Relaxed structures from a DFT study of F on O's site in Si2N2O (Cmc21)

They can include metastable forms and reference structures, such as a clean host or a free molecule. Learned potentials proposed many of the starting structures, and made any amorphous part.

A periodic cell (FN64O31Si64, charge -1), relaxed in r2SCAN:
160
Lattice="-4.4423 -8.2515 -9.7119 4.4423 8.2515 -9.7119 13.327 2.7505 0" pbc="T T T"
N 1.946 -0.687 -17.751
N 6.373 2.069 -17.751
N 11.383 2.066 -17.749
O 8.873 1.159 -17.231
O 13.329 3.898 -17.25
Si 1.573 0.818 -16.988
Si 7.298 0.827 -16.99
Si 10.447 0.831 -16.991
Si 11.759 3.575 -16.992
N 2.515 -2.068 -15.328
N 1.929 0.671 -15.317
N 6.917 0.672 -15.32
N 10.816 0.676 -15.318
N 2.485 3.428 -15.324
N 6.383 3.431 -15.322
N 11.394 3.424 -15.317
O 0.005 -1.171 -14.757
O 4.426 1.601 -14.823
O 8.894 4.336 -14.795
O 8.844 -1.144 -14.738
Si 10.429 -0.831 -14.551
Si 2.852 1.916 -14.562
Si 5.996 1.922 -14.567
Si 11.755 1.908 -14.554
Si 7.317 4.668 -14.566
Si 10.469 4.669 -14.562
Si 1.595 -0.851 -14.53
Si 7.253 -0.842 -14.538
N 6.366 -3.457 -12.908
N 2.608 -3.374 -12.858
N 2.057 -0.7 -12.902
N 6.752 -0.706 -12.899
N 10.834 -0.686 -12.888
N 2.482 2.083 -12.893
N 6.365 2.073 -12.896
N 11.321 2.064 -12.894
N 6.938 4.818 -12.893
N 10.861 4.823 -12.892
N 15.263 7.575 -12.894
O 0.028 -4.31 -12.384
O 8.816 1.045 -12.396
O 13.351 3.806 -12.431
O 4.434 3.921 -12.369
O 8.894 6.641 -12.396
Si 5.744 -1.979 -12.158
Si -1.537 -4.658 -12.136
Si 1.629 -4.584 -12.148
Si 3.29 -1.727 -12.074
Si 1.615 0.786 -12.145
Si 7.221 0.779 -12.141
Si 10.405 0.812 -12.138
Si 2.859 3.581 -12.135
Si 6.006 3.579 -12.135
Si 11.774 3.557 -12.146
Si 7.32 6.326 -12.141
Si 10.469 6.331 -12.141
F 4.12 -0.252 -11.612
N -1.947 -4.813 -10.466
N 1.938 -4.793 -10.461
N 6.966 -4.812 -10.465
N 6.301 -2.078 -10.477
N 6.901 0.679 -10.457
N 10.796 0.684 -10.464
N 2.477 3.442 -10.465
N 6.394 3.434 -10.467
N 11.418 3.424 -10.466
N 6.957 6.184 -10.465
N 10.831 6.183 -10.467
N 11.378 8.947 -10.467
N 15.267 8.943 -10.465
N 2.617 -2.042 -10.443
N 1.884 0.705 -10.441
O -0.004 -6.647 -9.963
O 0.023 -1.215 -9.965
O 8.846 -1.171 -9.974
O 8.898 4.336 -9.969
O 4.448 7.083 -9.955
O 13.318 7.114 -9.961
O 4.45 -3.996 -9.917
O 4.421 1.678 -9.888
Si -1.574 -6.324 -9.711
Si 1.568 -6.304 -9.721
Si 2.892 -3.566 -9.715
Si 6.006 -3.59 -9.709
Si 1.606 -0.847 -9.728
Si 7.259 -0.848 -9.736
Si 10.42 -0.836 -9.719
Si 2.838 1.931 -9.703
Si 6 1.933 -9.696
Si 11.781 1.897 -9.722
Si 7.324 4.668 -9.713
Si 10.472 4.662 -9.721
Si 6.02 7.421 -9.711
Si 11.747 7.437 -9.714
Si 14.89 7.434 -9.711
Si 16.205 10.177 -9.713
N -1.944 -6.189 -8.036
N 2.497 -3.432 -8.034
N 6.393 -3.434 -8.033
N 1.937 -0.683 -8.033
N 6.936 -0.683 -8.043
N 10.804 -0.694 -8.043
N 2.478 2.08 -8.026
N 6.39 2.08 -8.026
N 11.398 2.052 -8.048
N 6.944 4.817 -8.043
N 10.831 4.806 -8.047
N 11.381 7.568 -8.04
N 15.26 7.574 -8.036
O 8.888 6.651 -7.554
O -0.009 -4.339 -7.524
O 4.443 -1.598 -7.52
O 8.884 1.158 -7.527
O 4.437 3.914 -7.505
O 13.324 3.906 -7.527
Si -1.582 -4.677 -7.284
Si 1.567 -4.668 -7.286
Si 2.869 -1.922 -7.286
Si 6.015 -1.924 -7.283
Si 1.568 0.825 -7.281
Si 7.31 0.829 -7.285
Si 10.455 0.822 -7.289
Si 2.861 3.584 -7.275
Si 6.015 3.589 -7.265
Si 11.758 3.564 -7.291
Si 7.318 6.324 -7.282
Si 10.456 6.317 -7.293
N 2.511 -2.07 -5.606
N 6.386 -2.068 -5.605
N 1.944 0.683 -5.604
N 6.936 0.692 -5.608
N 10.833 0.676 -5.615
N 2.47 3.434 -5.604
N 11.393 3.416 -5.619
N 6.388 3.456 -5.592
N 10.821 6.163 -5.625
O 8.891 4.333 -5.157
O 0.01 -1.169 -5.102
O 8.877 -1.148 -5.101
O 4.445 1.615 -5.108
Si 1.58 -0.831 -4.853
Si 7.306 -0.816 -4.854
Si 10.451 -0.829 -4.855
Si 2.872 1.928 -4.852
Si 11.765 1.913 -4.856
Si 10.454 4.65 -4.865
Si 6.018 1.948 -4.845
Si 7.336 4.692 -4.813
N 1.952 -0.679 -3.179
N 6.938 -0.664 -3.18
N 2.524 2.073 -3.173
N 6.391 2.105 -3.175
N 11.404 2.062 -3.18
O 8.886 1.168 -2.673
O 13.336 3.912 -2.687
Si 1.579 0.836 -2.428
Si 10.458 0.836 -2.429
Si 7.308 0.856 -2.429
Si 11.759 3.591 -2.435
N 1.94 0.683 -0.753
